Relaxed structures from a DFT study of C on O's site in HfZrO4 (P21)

They can include metastable forms and reference structures, such as a clean host or a free molecule. Learned potentials proposed many of the starting structures, and made any amorphous part.

A periodic cell (CHf16O63Zr16, charge +2), relaxed in r2SCAN:
96
Lattice="-0.0046 0 10.5321 10.0993 0 5.2652 -0.0023 10.1551 5.266" pbc="T T T"
O 1.821 0.466 2.386
Zr 1.103 2.599 2.452
O 2.863 3.174 3.346
C 0.784 0.493 3.438
O 5.301 1.289 3.88
O 0.169 6.279 3.859
O 0.17 3.646 4.074
O 7.899 0.745 4.522
O 2.834 5.816 4.573
O 3.076 0.618 4.7
Hf 3.876 2.538 5.117
Hf 6.204 0.052 5.431
Hf 1.153 5.033 5.415
Hf 1.35 0.002 5.586
O 2.236 8.407 5.947
O 2.186 3.251 5.964
O 7.227 3.305 5.96
O 9.922 1.295 6.345
O 4.845 1.313 6.523
O 4.843 6.371 6.475
O 4.84 3.846 6.661
O 7.156 0.799 7.14
O 2.133 5.755 7.168
O 7.194 5.805 7.178
O 2.207 0.739 7.3
Zr 1.252 7.614 7.636
Zr 1.167 2.588 7.732
Zr 6.191 2.596 7.728
Zr 6.216 7.624 7.73
Zr 3.915 0.01 8.11
Zr 3.853 5.098 8.084
Zr 8.862 5.068 8.059
Zr 3.937 10.127 8.13
O 7.914 3.249 8.627
O 2.873 3.256 8.641
O 2.957 8.247 8.588
O 7.941 8.33 8.59
O 0.151 1.277 9.044
O 5.232 6.364 9.146
O 0.41 9.296 9.095
O 5.25 1.292 9.193
O 0.19 6.529 9.151
O 5.224 3.836 9.33
O 0.18 3.875 9.322
O 5.269 8.903 9.316
O 8.009 0.722 9.751
O 7.87 5.829 9.832
O 2.854 5.797 9.858
O 2.842 0.743 9.971
Hf 8.904 7.601 10.338
Hf 8.803 2.531 10.418
Hf 3.862 2.564 10.388
Hf 3.89 7.613 10.366
Hf 6.23 0.042 10.702
Hf 1.16 5.096 10.706
Hf 6.185 5.108 10.698
O 7.193 3.305 11.226
O 2.201 8.284 11.245
O 2.155 3.237 11.274
O 7.297 8.443 11.275
O 9.978 1.287 11.623
O 9.914 6.346 11.712
O 4.793 1.277 11.802
O 4.847 6.371 11.756
O 9.928 8.856 11.833
O 4.838 3.831 11.932
O 9.875 3.831 11.941
O 4.878 8.914 11.934
O 7.255 0.803 12.368
O 7.21 5.809 12.445
O 2.126 5.736 12.473
Zr 6.201 2.591 13.02
Zr 1.181 7.58 13.005
Zr 6.229 7.623 13
Zr 8.796 10.082 13.117
Zr 8.897 0 13.271
Zr 8.93 5.157 13.326
Zr 3.839 5.073 13.351
O 7.914 3.311 13.858
O 2.9 8.326 13.871
O 8.014 8.263 13.882
O 5.226 6.352 14.398
O 0.194 8.866 14.542
O 5.209 3.821 14.599
O 5.284 8.896 14.595
O 7.899 5.832 15.129
Hf 8.882 2.569 15.583
Hf 3.892 7.625 15.616
Hf 8.861 7.585 15.681
Hf 1.095 10.127 15.869
Hf 6.19 5.087 15.962
O 7.242 8.402 16.504
O 9.884 6.341 17.009
O 9.933 8.878 17.136
O 9.865 3.828 17.186
O 4.894 8.918 17.185

A periodic cell (CHf16O63Zr16, charge +4), relaxed in r2SCAN:
96
Lattice="-0.0046 0 10.5321 10.0993 0 5.2652 -0.0023 10.1551 5.266" pbc="T T T"
O 2.088 0.593 2.123
Zr 1.162 2.741 2.352
O 2.871 3.264 3.348
C 1.435 0.79 3.4
O 5.125 1.253 3.877
O 0.159 6.259 3.898
O 0.139 3.665 4.04
O 2.52 0.731 4.375
O 7.84 0.794 4.547
O 2.833 5.829 4.569
Hf 3.838 2.585 5.09
Hf 6.171 0.052 5.443
Hf 1.163 5.012 5.414
O 2.163 3.247 5.965
O 7.204 3.3 5.987
O 2.263 8.386 5.979
O 4.743 1.261 6.438
O 9.899 1.272 6.504
O 4.87 6.339 6.507
O 4.815 3.816 6.637
O 2.194 0.699 7.23
O 7.104 0.798 7.164
O 2.127 5.744 7.173
Zr 1.154 2.567 7.741
Zr 6.178 2.582 7.729
Zr 1.277 7.561 7.672
Zr 6.24 7.625 7.757
Zr 4.006 10.064 8.002
Zr 3.849 5.074 8.079
Zr 8.878 5.063 8.083
O 2.882 3.227 8.595
O 7.847 3.325 8.641
O 2.936 8.289 8.615
O 7.897 8.379 8.705
O 0.565 9.871 8.994
O 0.147 1.266 9.121
O 5.242 1.274 9.143
O 5.237 6.343 9.137
O 0.13 6.573 9.206
O 5.208 3.825 9.317
O 0.194 3.884 9.281
O 5.258 8.893 9.337
O 8.026 0.766 9.701
O 2.843 5.831 9.816
O 7.829 5.876 9.775
O 2.836 0.716 9.908
Hf 3.869 2.534 10.353
Hf 8.802 2.56 10.416
Hf 3.894 7.586 10.361
Hf 8.923 7.598 10.39
Hf 6.287 0.048 10.668
Hf 1.168 5.121 10.661
Hf 6.186 5.084 10.695
Hf 1.168 9.968 11.045
O 2.175 3.28 11.173
O 7.198 3.305 11.244
O 2.202 8.251 11.289
O 7.423 8.577 11.451
O 4.84 1.249 11.736
O 9.92 1.253 11.662
O 9.921 6.314 11.721
O 4.861 6.357 11.755
O 4.848 3.804 11.931
O 9.874 3.795 11.915
O 9.983 8.815 11.929
O 4.897 8.877 11.93
O 7.231 0.789 12.398
O 7.237 5.851 12.394
O 2.136 5.679 12.476
Zr 6.207 2.557 13.024
Zr 6.224 7.594 13.02
Zr 1.21 7.503 13.101
Zr 8.667 9.942 13.104
Zr 3.866 5.07 13.332
Zr 8.934 5.12 13.283
Zr 8.85 0.002 13.355
Zr 3.909 10.137 13.382
O 7.932 3.253 13.845
O 2.926 8.302 13.88
O 8.024 8.245 14.028
O 5.245 6.332 14.418
O 5.214 3.794 14.592
O 0.192 8.848 14.627
O 5.297 8.886 14.6
O 7.842 5.664 15.027
Hf 8.885 2.578 15.605
Hf 3.895 7.601 15.626
Hf 8.651 7.283 15.861
Hf 1.117 10.132 15.943
Hf 6.138 5.033 15.959
O 7.258 8.49 16.579
O 9.813 3.851 17.117
O 9.966 6.309 17.068
O 4.918 8.875 17.18
O 9.909 8.806 17.264
O 7.396 6.028 17.494

A periodic cell (CHf16O63Zr16, charge -1, atomic moments summing to 0.7 μB), relaxed in r2SCAN:
96
Lattice="-0.0046 0 10.5321 10.0993 0 5.2652 -0.0023 10.1551 5.266" pbc="T T T"
O 2.197 0.697 1.888
Zr 1.175 2.554 2.443
Zr 3.865 0.012 2.816
O 2.917 3.225 3.339
C 0.266 1.273 3.891
O 5.26 1.278 3.866
O 0.186 6.345 3.868
O 0.192 3.807 4.057
O 2.944 0.664 4.617
O 7.904 0.743 4.565
O 2.853 5.808 4.57
Hf 3.873 2.528 5.093
Hf 6.219 0.013 5.431
Hf 1.168 5.075 5.435
Hf 1.17 0.035 5.479
O 2.203 3.279 5.96
O 7.246 3.282 5.958
O 2.193 8.338 5.951
O 9.913 1.278 6.416
O 4.855 1.276 6.471
O 4.852 6.347 6.457
O 4.872 3.814 6.67
O 2.16 0.731 7.205
O 7.203 0.737 7.168
O 2.148 5.781 7.188
O 7.206 5.79 7.185
Zr 1.17 2.564 7.742
Zr 6.234 2.553 7.739
Zr 1.179 7.643 7.731
Zr 6.232 7.628 7.732
Zr 3.867 0.011 8.058
Zr 8.92 0.053 8.056
Zr 3.86 5.085 8.059
Zr 8.909 5.088 8.069
O 2.896 3.246 8.592
O 7.905 3.299 8.625
O 2.904 8.306 8.598
O 7.948 8.313 8.606
O 0.196 1.283 9.142
O 5.213 1.276 9.116
O 5.231 6.345 9.117
O 0.179 6.367 9.125
O 0.193 3.829 9.323
O 5.229 3.816 9.338
O 0.212 8.905 9.324
O 5.266 8.882 9.328
O 2.856 0.734 9.824
O 7.814 0.768 9.816
O 2.847 5.821 9.829
O 7.895 5.836 9.841
Hf 8.933 2.484 10.35
Hf 3.873 2.54 10.358
Hf 3.879 7.62 10.356
Hf 8.93 7.63 10.364
Hf 1.177 0.007 10.696
Hf 6.197 0 10.706
Hf 1.17 5.092 10.696
Hf 6.226 5.07 10.696
O 2.202 3.298 11.173
O 7.232 3.273 11.234
O 2.203 8.311 11.238
O 7.256 8.369 11.233
O 4.852 1.279 11.729
O 4.853 6.348 11.721
O 9.898 6.358 11.73
O 9.858 1.283 11.822
O 4.862 3.813 11.937
O 9.924 3.825 11.932
O 4.872 8.891 11.932
O 9.923 8.9 11.925
O 7.19 0.691 12.461
O 2.143 5.759 12.463
O 7.202 5.782 12.455
Zr 6.236 2.548 12.992
Zr 1.179 7.622 12.99
Zr 6.238 7.626 12.998
Zr 8.915 0.021 13.344
Zr 3.862 5.072 13.332
Zr 8.917 5.094 13.323
O 7.947 3.247 13.868
O 2.888 8.318 13.872
O 7.935 8.316 13.883
O 5.229 6.349 14.389
O 5.248 3.813 14.602
O 0.195 8.893 14.589
O 5.237 8.888 14.595
O 7.901 5.819 15.1
Hf 8.928 2.555 15.629
Hf 3.869 7.615 15.626
Hf 8.926 7.638 15.622
Hf 6.221 5.08 15.963
O 7.241 8.357 16.495
O 9.899 6.364 16.994
O 9.885 3.83 17.178
O 4.849 8.881 17.201
O 9.912 8.897 17.196

A periodic cell (CHf16O63Zr16, charge +1, atomic moments summing to 0.7 μB), relaxed in r2SCAN:
96
Lattice="-0.0046 0 10.5321 10.0993 0 5.2652 -0.0023 10.1551 5.266" pbc="T T T"
O 2.149 0.674 1.918
Zr 1.153 2.48 2.456
Zr 3.867 0.011 2.801
O 2.872 3.216 3.344
C 0.266 0.832 3.855
O 5.253 1.28 3.859
O 0.184 6.283 3.853
O 0.174 3.664 4.07
O 7.885 0.772 4.546
O 2.947 0.679 4.625
O 2.857 5.791 4.575
Hf 3.865 2.546 5.093
Hf 6.175 0.043 5.399
Hf 1.153 5.014 5.396
Hf 1.313 0.056 5.661
O 2.231 8.35 5.911
O 2.178 3.233 5.971
O 7.234 3.298 5.97
O 9.876 1.249 6.393
O 4.81 1.296 6.478
O 4.85 6.359 6.475
O 4.841 3.837 6.662
O 7.094 0.777 7.144
O 2.14 5.755 7.16
O 7.212 5.799 7.184
O 2.203 0.773 7.319
Zr 1.266 7.587 7.621
Zr 6.186 2.587 7.731
Zr 6.212 7.63 7.744
Zr 1.155 2.614 7.775
Zr 3.919 0.006 8.094
Zr 8.886 5.04 8.065
Zr 3.862 5.092 8.084
O 7.902 3.246 8.621
O 2.879 3.278 8.643
O 2.891 8.302 8.604
O 7.938 8.328 8.609
O 0.19 1.308 9.143
O 5.228 6.349 9.137
O 0.171 6.589 9.137
O 5.239 1.29 9.154
O 0.269 9.563 9.188
O 5.225 3.824 9.337
O 0.188 3.913 9.33
O 5.252 8.88 9.323
O 7.881 0.701 9.772
O 2.837 5.827 9.835
O 7.884 5.834 9.831
O 2.885 0.732 9.87
Hf 8.929 7.61 10.34
Hf 8.877 2.434 10.358
Hf 3.869 2.543 10.384
Hf 3.881 7.618 10.363
Hf 1.179 0.005 10.666
Hf 6.206 0.022 10.709
Hf 1.191 5.084 10.741
Hf 6.225 5.069 10.698
O 7.248 3.257 11.218
O 2.197 8.329 11.243
O 2.181 3.273 11.25
O 7.33 8.464 11.289
O 9.916 6.332 11.696
O 4.873 6.36 11.73
O 4.849 1.285 11.754
O 9.903 1.287 11.81
O 4.877 3.816 11.942
O 9.907 3.838 11.95
O 9.959 8.846 11.878
O 4.884 8.897 11.915
O 7.224 0.717 12.425
O 7.221 5.794 12.447
O 2.165 5.776 12.466
Zr 6.25 2.557 13.007
Zr 1.179 7.595 13.011
Zr 6.238 7.616 12.986
Zr 8.747 10.085 13.087
Zr 8.915 0.022 13.343
Zr 3.862 5.062 13.343
Zr 8.945 5.156 13.316
O 7.95 3.29 13.865
O 2.912 8.31 13.855
O 8.008 8.251 13.889
O 5.245 6.344 14.39
O 5.236 3.812 14.6
O 0.204 8.878 14.566
O 5.282 8.886 14.58
O 7.91 5.804 15.133
Hf 8.909 2.584 15.615
Hf 3.9 7.607 15.605
Hf 8.836 7.562 15.701
Hf 6.197 5.078 15.97
O 7.202 8.356 16.501
O 9.895 6.322 17.014
O 9.897 3.786 17.199
O 4.85 8.899 17.193
O 9.918 8.875 17.16

A periodic cell (CHf16O63Zr16, charge +3, atomic moments summing to 0.7 μB), relaxed in r2SCAN:
96
Lattice="-0.0046 0 10.5321 10.0993 0 5.2652 -0.0023 10.1551 5.266" pbc="T T T"
O 1.857 0.488 2.289
Zr 1.105 2.648 2.406
C 0.858 0.489 3.275
O 2.849 3.19 3.34
O 5.258 1.279 3.881
O 0.169 6.268 3.874
O 0.158 3.636 4.059
O 7.869 0.784 4.519
O 2.837 5.814 4.585
O 2.966 0.643 4.664
Hf 3.845 2.528 5.109
Hf 6.198 0.074 5.439
Hf 1.159 5.019 5.418
O 2.177 3.244 5.972
O 7.222 3.332 5.99
O 2.235 8.389 5.965
O 9.916 1.297 6.344
O 4.819 1.305 6.51
O 4.861 6.367 6.5
O 4.834 3.845 6.671
O 7.366 6.02 7.007
O 7.146 0.837 7.147
O 2.119 5.739 7.185
O 2.194 0.715 7.311
Zr 1.156 2.586 7.742
Zr 6.177 2.603 7.742
Zr 1.254 7.589 7.667
Zr 6.208 7.655 7.746
Zr 3.844 5.096 8.091
Zr 8.872 5.082 8.072
Zr 3.938 10.123 8.125
O 2.866 3.256 8.639
O 7.868 3.33 8.641
O 2.971 8.249 8.592
O 7.906 8.381 8.661
O 0.136 1.265 9.035
O 0.529 9.398 9.019
O 5.241 6.359 9.139
O 5.243 1.293 9.186
O 0.135 6.551 9.185
O 5.206 3.838 9.333
O 0.185 3.878 9.309
O 5.265 8.911 9.344
O 8.007 0.756 9.701
O 2.849 5.821 9.85
O 7.84 5.88 9.789
O 2.839 0.739 9.965
Hf 8.788 2.544 10.413
Hf 3.86 2.557 10.384
Hf 3.893 7.61 10.372
Hf 8.915 7.61 10.36
Hf 6.236 0.066 10.705
Hf 1.174 5.098 10.694
Hf 6.186 5.105 10.697
Hf 1.33 10.109 10.929
O 7.19 3.325 11.233
O 2.159 3.255 11.253
O 2.223 8.297 11.278
O 7.403 8.569 11.414
O 9.982 1.278 11.59
O 9.921 6.337 11.712
O 4.794 1.278 11.8
O 4.859 6.373 11.757
O 4.837 3.831 11.937
O 9.87 3.815 11.93
O 9.957 8.843 11.867
O 4.905 8.904 11.946
O 7.267 0.848 12.353
O 7.233 5.856 12.404
O 2.148 5.731 12.474
Zr 6.203 2.59 13.025
Zr 1.196 7.565 13.036
Zr 6.218 7.603 13.023
Zr 8.679 9.967 13.098
Zr 3.841 5.068 13.348
Zr 8.934 5.147 13.299
Zr 3.919 10.153 13.387
O 7.916 3.3 13.845
O 2.911 8.325 13.888
O 8.003 8.247 13.991
O 5.225 6.343 14.412
O 5.194 3.807 14.605
O 0.188 8.852 14.566
O 5.287 8.896 14.613
O 7.843 5.727 15.052
Hf 8.87 2.578 15.58
Hf 3.884 7.622 15.634
Hf 8.696 7.37 15.826
Hf 1.098 10.124 15.874
Hf 6.142 5.056 15.963
O 7.251 8.51 16.57
O 9.951 6.316 17.043
O 9.851 3.837 17.173
O 4.887 8.922 17.203
O 9.948 8.854 17.177
Zr 8.876 10.149 18.537

A periodic cell (CHf16O63Zr16, charge +6), relaxed in r2SCAN:
96
Lattice="-0.0046 0 10.5321 10.0993 0 5.2652 -0.0023 10.1551 5.266" pbc="T T T"
O 2.165 0.503 1.687
Zr 1.646 2.254 2.469
O 2.921 3.397 3.396
O 5.149 1.265 3.85
O 0.018 2.304 3.909
O 0.206 6.184 3.97
O 2.55 0.992 4.259
Hf 3.849 2.618 5.1
Hf 6.153 0.033 5.401
Hf 1.263 5.178 5.63
O 7.346 3.344 6.021
O 2.197 3.385 5.99
O 2.259 8.169 6.04
O 4.812 1.325 6.424
O 4.853 6.358 6.473
O 4.86 3.832 6.614
O 2.285 0.803 7.09
O 7.055 0.757 7.129
O 9.445 1.704 7.097
O 7.145 5.848 7.164
O 2.149 5.854 7.266
O 10.07 3.779 7.463
Zr 6.162 2.572 7.649
Zr 6.202 7.643 7.722
Zr 1.222 2.524 7.752
Zr 1.148 7.75 7.793
Zr 3.942 0.058 8.042
Zr 3.9 10.102 8.035
C 9.37 2.712 8.053
Zr 3.892 5.113 8.055
Zr 8.789 5.327 8.085
O 8.159 3.178 8.557
O 2.872 3.335 8.638
O 7.908 8.291 8.648
O 2.827 8.434 8.745
O 5.287 1.312 9.118
O 5.218 6.379 9.141
O 0.18 1.173 9.177
O 5.321 3.84 9.246
O 0.244 6.429 9.203
O 5.243 8.896 9.295
O 0.123 9.109 9.276
O 0.124 3.801 9.469
O 7.925 0.644 9.668
O 2.921 0.874 9.722
O 2.883 5.824 9.849
O 7.851 5.873 9.842
Hf 3.928 2.586 10.304
Hf 3.911 7.605 10.361
Hf 8.921 7.614 10.409
Hf 1.269 5.076 10.687
Hf 6.183 5.113 10.711
Hf 8.649 2.204 10.752
Hf 1.303 10.016 10.769
O 7.132 3.35 11.212
O 2.177 3.231 11.272
O 2.284 8.36 11.362
O 7.424 8.572 11.425
O 10.032 1.137 11.748
O 4.881 1.279 11.733
O 4.86 6.38 11.762
O 9.886 6.436 11.839
O 10.018 9.068 11.794
O 4.795 3.839 11.897
O 9.906 3.79 11.926
O 4.885 8.895 11.882
O 7.445 0.974 12.206
O 2.201 5.816 12.426
O 7.209 5.801 12.442
Zr 6.136 2.591 12.979
Zr 1.209 7.517 13.046
Zr 6.191 7.58 12.986
Zr 8.602 9.847 13.09
Zr 3.885 5.129 13.336
Zr 8.924 5.14 13.371
O 7.903 3.261 13.838
O 7.93 8.136 13.927
O 2.688 8.613 14.103
O 5.248 6.358 14.415
O 0.135 8.74 14.525
O 5.251 8.891 14.539
O 5.268 3.815 14.581
O 7.827 0.728 14.984
O 7.936 5.803 15.134
O 2.841 5.89 15.069
Hf 8.789 2.457 15.447
Hf 3.945 7.58 15.635
Hf 1.494 9.806 15.641
Hf 8.95 7.615 15.67
Hf 6.241 5.089 15.934
Hf 6.215 10.146 15.918
O 7.295 8.452 16.555
O 9.891 6.246 17.045
O 9.98 8.777 17.202
O 4.871 8.905 17.156
Zr 8.936 10.054 18.573

A periodic cell (CHf16O63Zr16, charge +5, atomic moments summing to 0.7 μB), relaxed in r2SCAN:
96
Lattice="-0.0046 0 10.5321 10.0993 0 5.2652 -0.0023 10.1551 5.266" pbc="T T T"
O 2.108 0.651 2.174
Zr 1.173 2.773 2.291
O 2.862 3.256 3.343
C 1.571 0.7 3.428
O 5.13 1.248 3.874
O 0.154 6.217 3.883
O 0.155 3.597 4.016
O 2.527 0.751 4.411
O 2.825 5.833 4.542
O 7.841 0.8 4.555
Hf 3.865 2.597 5.097
Hf 6.169 0.051 5.442
Hf 1.17 4.972 5.386
O 2.171 3.219 5.961
O 7.221 3.308 5.99
O 2.304 8.415 6.006
O 4.735 1.255 6.434
O 9.935 1.278 6.528
O 4.88 6.323 6.498
O 4.825 3.807 6.624
O 2.155 5.717 7.129
O 7.101 0.805 7.151
O 2.186 0.693 7.26
Zr 1.155 2.569 7.747
Zr 6.185 2.578 7.726
Zr 1.313 7.492 7.652
Zr 6.27 7.598 7.761
Zr 4.072 10.031 7.982
Zr 8.867 5.049 8.071
Zr 3.868 5.058 8.07
O 2.887 3.227 8.599
O 7.846 3.327 8.647
O 2.872 8.383 8.653
O 7.895 8.381 8.722
O 0.527 10.072 9.027
O 0.151 1.256 9.134
O 5.243 1.271 9.14
O 5.224 6.341 9.131
O 0.124 6.576 9.184
O 5.215 3.823 9.307
O 0.198 3.884 9.27
O 5.259 8.881 9.333
O 8.021 0.76 9.693
O 2.816 5.878 9.762
O 7.816 5.886 9.75
O 2.834 0.719 9.931
Hf 3.887 2.524 10.342
Hf 8.791 2.544 10.421
Hf 3.886 7.591 10.361
Hf 8.919 7.578 10.401
Hf 1.163 5.146 10.633
Hf 6.305 0.036 10.661
Hf 6.183 5.087 10.687
Hf 1.156 9.97 11.105
O 2.184 3.301 11.166
O 7.2 3.317 11.246
O 2.204 8.254 11.307
O 7.453 8.602 11.467
O 4.849 1.237 11.73
O 9.907 1.248 11.687
O 9.942 6.292 11.698
O 4.854 6.353 11.746
O 4.845 3.796 11.918
O 9.879 3.784 11.898
O 4.908 8.874 11.931
O 10.021 8.804 11.977
O 7.235 0.789 12.395
O 7.251 5.872 12.365
O 2.141 5.667 12.45
Zr 6.21 2.554 13.015
Zr 6.227 7.59 13.02
Zr 1.219 7.476 13.11
Zr 8.651 9.935 13.08
Zr 3.869 5.065 13.318
Zr 8.931 5.109 13.263
Zr 3.914 10.128 13.389
O 7.939 3.248 13.838
O 2.921 8.306 13.892
O 8.015 8.256 14.036
O 5.246 6.327 14.405
O 5.222 3.793 14.577
O 5.296 8.88 14.603
O 0.192 8.819 14.652
O 7.84 5.663 15.003
Hf 8.885 2.575 15.592
Hf 3.905 7.588 15.619
Hf 8.647 7.271 15.848
Hf 6.15 5.028 15.945
Hf 1.116 10.102 15.93
O 7.281 8.489 16.589
O 9.832 3.859 17.101
O 9.972 6.313 17.05
O 4.951 8.846 17.183
O 9.916 8.801 17.298
O 7.409 6.02 17.475
Zr 8.838 10.154 18.637

A periodic cell (CHf16O63Zr16, charge -2), relaxed in r2SCAN:
96
Lattice="-0.0046 0 10.5321 10.0993 0 5.2652 -0.0023 10.1551 5.266" pbc="T T T"
O 2.167 0.649 1.929
Zr 1.124 2.595 2.504
Zr 3.87 0.008 2.801
O 2.973 3.193 3.313
O 0.173 1.188 3.859
O 5.255 1.268 3.862
O 0.186 6.458 3.885
C 0.218 3.809 3.998
O 2.855 0.736 4.578
O 7.904 0.739 4.569
O 2.86 5.811 4.561
Hf 3.883 2.549 5.081
Hf 1.164 0.005 5.422
Hf 6.219 0.011 5.431
Hf 1.13 5.071 5.39
O 7.223 3.249 5.946
O 2.192 8.344 5.947
O 2.256 3.288 6.003
O 4.832 1.262 6.461
O 9.885 1.279 6.476
O 4.833 6.348 6.453
O 4.869 3.818 6.671
O 2.15 0.689 7.198
O 7.189 0.703 7.188
O 2.152 5.804 7.224
O 7.178 5.781 7.174
Zr 1.193 2.562 7.723
Zr 6.213 2.552 7.735
Zr 1.185 7.619 7.727
Zr 6.26 7.588 7.731
Zr 3.863 0.014 8.067
Zr 9.015 5.04 8.124
Zr 3.849 5.087 8.053
O 2.895 3.242 8.626
O 7.829 3.271 8.643
O 2.889 8.321 8.608
O 7.937 8.371 8.6
O 0.185 1.306 9.142
O 5.221 1.277 9.135
O 0.177 6.349 9.124
O 5.203 6.354 9.11
O 0.217 3.827 9.304
O 5.214 3.822 9.35
O 0.19 8.857 9.342
O 5.242 8.883 9.349
O 2.844 0.749 9.84
O 7.881 0.697 9.81
O 2.843 5.827 9.837
O 7.858 5.909 9.815
Hf 8.966 2.561 10.32
Hf 3.863 2.558 10.384
Hf 3.873 7.616 10.36
Hf 8.928 7.654 10.35
Hf 1.172 0.024 10.726
Hf 6.22 0 10.704
Hf 1.165 5.09 10.697
Hf 6.242 5.08 10.683
O 2.203 3.322 11.241
O 7.266 3.323 11.249
O 2.197 8.366 11.219
O 7.245 8.378 11.238
O 4.853 1.277 11.732
O 9.921 1.283 11.733
O 4.863 6.351 11.714
O 9.864 6.362 11.733
O 4.873 3.816 11.93
O 4.856 8.888 11.94
O 9.92 8.893 11.93
O 9.934 3.816 11.969
O 7.211 0.722 12.442
O 2.171 5.819 12.449
O 7.195 5.786 12.461
Zr 6.239 2.564 12.987
Zr 6.221 7.618 12.992
Zr 1.178 7.65 12.995
Zr 8.926 0.045 13.332
Zr 3.85 5.066 13.334
Zr 8.923 5.091 13.31
Zr 8.894 10.144 13.33
O 7.951 3.243 13.872
O 2.895 8.328 13.871
O 7.943 8.285 13.866
O 5.229 6.35 14.387
O 5.268 3.816 14.594
O 0.191 8.948 14.593
O 5.243 8.889 14.6
O 7.911 5.801 15.103
Hf 8.933 2.567 15.622
Hf 3.869 7.607 15.626
Hf 8.924 7.604 15.635
Hf 6.234 5.08 15.985
O 7.244 8.351 16.483
O 9.932 6.375 16.998
O 9.856 3.83 17.093
O 4.87 8.881 17.211
O 9.904 8.906 17.199

A periodic cell (CHf16O63Zr16), relaxed in r2SCAN:
96
Lattice="-0.0046 0 10.5321 10.0993 0 5.2652 -0.0023 10.1551 5.266" pbc="T T T"
O 2.146 0.682 1.942
Zr 1.103 2.567 2.447
O 2.833 3.25 3.353
O 0.203 6.415 3.849
O 0.23 1.187 3.916
O 5.238 1.27 3.853
O 2.789 5.784 4.546
O 2.901 0.701 4.592
O 7.895 0.75 4.563
Hf 3.842 2.535 5.074
Hf 6.232 0.001 5.436
Hf 1.03 4.969 5.359
O 2.149 3.231 5.941
O 7.264 3.291 6.038
O 2.194 8.357 5.954
O 4.817 6.343 6.443
O 4.888 1.314 6.489
O 9.89 1.279 6.479
O 4.835 3.799 6.634
O 2.112 5.749 7.144
O 2.199 0.693 7.196
O 7.221 0.744 7.193
O 7.123 5.77 7.175
Zr 6.19 2.524 7.672
Zr 1.179 7.589 7.705
Zr 6.229 7.606 7.741
Zr 1.223 2.531 7.774
Zr 3.833 5.1 8.021
Zr 8.963 5.24 7.988
Zr 3.876 0.001 8.086
Zr 8.943 0.017 8.088
Zr 3.853 10.152 8.057
O 2.946 3.246 8.599
O 2.881 8.303 8.587
O 7.937 8.351 8.594
O 8.536 3.202 8.661
O 5.244 1.264 9.137
O 0.156 6.337 9.101
O 5.181 6.352 9.105
O 0.186 1.283 9.165
C 9.865 3.737 9.223
O 0.21 3.807 9.306
O 5.349 3.801 9.274
O 0.195 8.854 9.332
O 5.245 8.887 9.339
O 7.876 0.701 9.823
O 2.849 0.758 9.845
O 2.841 5.812 9.795
O 7.823 5.921 9.763
Hf 3.873 7.618 10.344
Hf 3.895 2.557 10.364
Hf 8.917 7.637 10.361
Hf 8.878 2.41 10.593
Hf 1.177 0.007 10.722
Hf 1.166 5.08 10.67
Hf 6.218 5.123 10.678
Hf 1.195 10.135 10.69
O 2.203 3.283 11.218
O 7.228 3.341 11.228
O 2.204 8.343 11.216
O 7.243 8.38 11.235
O 4.856 1.275 11.738
O 9.852 6.306 11.691
O 4.838 6.368 11.716
O 9.975 1.213 11.817
O 4.837 3.82 11.908
O 4.868 8.911 11.942
O 9.913 8.874 11.938
O 9.92 3.755 12.021
O 7.275 0.806 12.399
O 2.134 5.797 12.428
O 7.19 5.803 12.441
Zr 6.196 2.569 12.999
Zr 6.218 7.626 13.001
Zr 1.189 7.658 12.984
Zr 3.811 5.081 13.327
Zr 8.898 5.085 13.322
Zr 8.928 0.01 13.354
O 7.904 3.266 13.906
O 2.892 8.328 13.868
O 7.924 8.331 13.868
O 5.196 6.333 14.378
O 5.216 3.8 14.585
O 0.188 8.918 14.602
O 5.228 8.869 14.616
O 7.874 5.825 15.095
Hf 8.936 2.564 15.62
Hf 3.83 7.577 15.616
Hf 8.909 7.635 15.605
Hf 6.193 5.083 15.955
Hf 6.198 10.133 15.977
O 7.245 8.363 16.509
O 9.917 6.397 16.96
O 9.896 3.864 17.087
O 4.868 8.881 17.216
O 9.911 8.891 17.196
